Relaxed crystal structures

Sr2CeS4 (Pbam), relaxed in r2SCAN+rVV10:
{"group": "Pbam", "cell": {"a": 7.352, "b": 11.97, "c": 4.243}, "sites": [["Sr", "4g", 0.0842, 0.3166, 0], ["Ce", "2b", 0, 0, 0.5], ["S", "4g", 0.2316, 0.0482, 0], ["S", "4h", 0.1358, 0.7937, 0.5]]}

Sr3PbS4 (Pm-3m), relaxed in r2SCAN+rVV10:
{"group": "Pm-3m", "cell": {"a": 5.996}, "sites": [["Pb", "1a", 0, 0, 0], ["Sr", "3c", 0, 0.5, 0.5], ["S", "3d", 0.5, 0, 0], ["S", "1b", 0.5, 0.5, 0.5]]}

Sr3SnS4 (R3m), relaxed in r2SCAN+rVV10:
{"group": "R3m", "cell": {"a": 8.536, "c": 10.271}, "sites": [["Sn", "3a", 0, 0, 0.022], ["Sr", "9b", 0.166, 0.834, 0.3423], ["S", "9b", 0.8492, 0.1508, 0.1603], ["S", "3a", 0, 0, 0.511]]}

SrSnS2 (Pm), relaxed in r2SCAN+rVV10:
{"group": "Pm", "cell": {"a": 4.171, "b": 4.202, "c": 5.93, "beta": 104.27}, "sites": [["Sn", "1a", 0.033, 0, 0.017], ["Sr", "1b", 0.652, 0.5, 0.5421], ["S", "1b", 0.4245, 0.5, 0.0081], ["S", "1a", 0.1255, 0, 0.4492]]}

SrCa2GeS4 (Cm), relaxed in r2SCAN+rVV10:
{"group": "Cm", "cell": {"a": 8.084, "b": 8.238, "c": 5.779, "beta": 90.11}, "sites": [["Ge", "2a", 0.02, 0, 0.02], ["Sr", "2a", 0.502, 0, -0.0088], ["Ca", "4b", 0.2436, 0.2456, 0.4884], ["S", "4b", 0.2193, 0.2188, -0.0073], ["S", "2a", -0.0063, 0, 0.4449], ["S", "2a", 0.4986, 0, 0.4919]]}

Sr3Ca3SnGeS8 (R3m), relaxed in r2SCAN+rVV10:
{"group": "R3m", "cell": {"a": 8.283, "c": 20.069}, "sites": [["Ge", "3a", 0, 0, 0.016], ["Sn", "3a", 0, 0, 0.5028], ["Sr", "9b", 0.5005, 0.4995, -0.0005], ["Ca", "9b", 0.5004, 0.4996, 0.4996], ["S", "9b", 0.1458, 0.8542, 0.0786], ["S", "9b", 0.156, 0.844, 0.5724], ["S", "3a", 0, 0, 0.2462], ["S", "3a", 0, 0, 0.7547]]}

Sr2Ca4SnGeS8 (Cm), relaxed in r2SCAN+rVV10:
{"group": "Cm", "cell": {"a": 14.255, "b": 8.2, "c": 8.176, "beta": 125.71}, "sites": [["Ge", "2a", 0.0155, 0, 0.0465], ["Sn", "2a", 0.5029, 0, 0.5128], ["Sr", "4b", 0.2508, 0.2498, 0.0028], ["Ca", "2a", 0.5008, 0, -0.0034], ["Ca", "2a", 0.001, 0, 0.5015], ["Ca", "4b", 0.7499, 0.2497, 0.5021], ["S", "2a", 0.2252, 0, 0.2393], ["S", "4b", 0.0062, 0.2252, 0.2349], ["S", "2a", 0.7298, 0, 0.7222], ["S", "4b", 0.4955, 0.2335, 0.7283], ["S", "2a", 0.252, 0, 0.7457], ["S", "2a", 0.7508, 0, 0.2621]]}

Sr3Ca6Sn2GeS12 (P3m1), relaxed in r2SCAN+rVV10:
{"group": "P3m1", "cell": {"a": 8.222, "c": 9.98}, "sites": [["Ge", "1a", 0, 0, 0.0347], ["Sn", "1b", "1/3", "2/3", 0.342], ["Sn", "1c", "2/3", "1/3", 0.673], ["Sr", "3d", 0.5004, 0.4996, -0.0004], ["Ca", "3d", 0.8343, 0.1657, 0.338], ["Ca", "3d", 0.1665, 0.8335, 0.6623], ["S", "3d", 0.1472, 0.8528, 0.1625], ["S", "3d", 0.4879, 0.5121, 0.4872], ["S", "3d", 0.8258, 0.1742, 0.8143], ["S", "1c", "2/3", "1/3", 0.1808], ["S", "1a", 0, 0, 0.501], ["S", "1b", "1/3", "2/3", 0.8226]]}

NaSr2SbS4 (Cm), relaxed in r2SCAN+rVV10:
{"group": "Cm", "cell": {"a": 8.414, "b": 8.413, "c": 5.937, "beta": 91.18}, "sites": [["Sb", "2a", 0.02, 0, 0.02], ["Na", "2a", 0.4817, 0, 0.0023], ["Sr", "4b", 0.2377, 0.2501, 0.5], ["S", "4b", 0.2046, 0.2216, 0.0005], ["S", "2a", -0.0121, 0, 0.4395], ["S", "2a", 0.4886, 0, 0.5038]]}

Sr3Ca6Sn2GeS12 (Pmm2), relaxed in r2SCAN+rVV10:
{"group": "Pmm2", "cell": {"a": 11.574, "b": 12.201, "c": 4.101}, "sites": [["Sr", "1a", 0, 0, 0], ["Sr", "2f", 0.2518, 0.5, 0.4996], ["Ca", "2g", 0, 0.3329, 0.0003], ["Ca", "4i", 0.2521, 0.1629, 0.4963], ["Sn", "2h", 0.5, 0.3253, 0.9948], ["Ge", "1c", 0.5, 0, 0.0364], ["S", "1b", 0, 0.5, 0.4998], ["S", "1d", 0.5, 0.5, 0.4106], ["S", "2e", 0.257, 0, 0.9996], ["S", "2g", 0, 0.1728, 0.5], ["S", "2h", 0.5, 0.1565, 0.4282], ["S", "4i", 0.2472, 0.3238, 0.9997]]}

Sr3SnS4 (Pmm2), relaxed in r2SCAN+rVV10:
{"group": "Pmm2", "cell": {"a": 4.208, "b": 11.937, "c": 4.26}, "sites": [["Sr", "1a", 0, 0, 0], ["Sr", "2h", 0.5, 0.2535, 0.4976], ["Sn", "1b", 0, 0.5, 0.0003], ["S", "1c", 0.5, 0, 0.4997], ["S", "1d", 0.5, 0.5, 0.4038], ["S", "2g", 0, 0.2519, 0.0001]]}
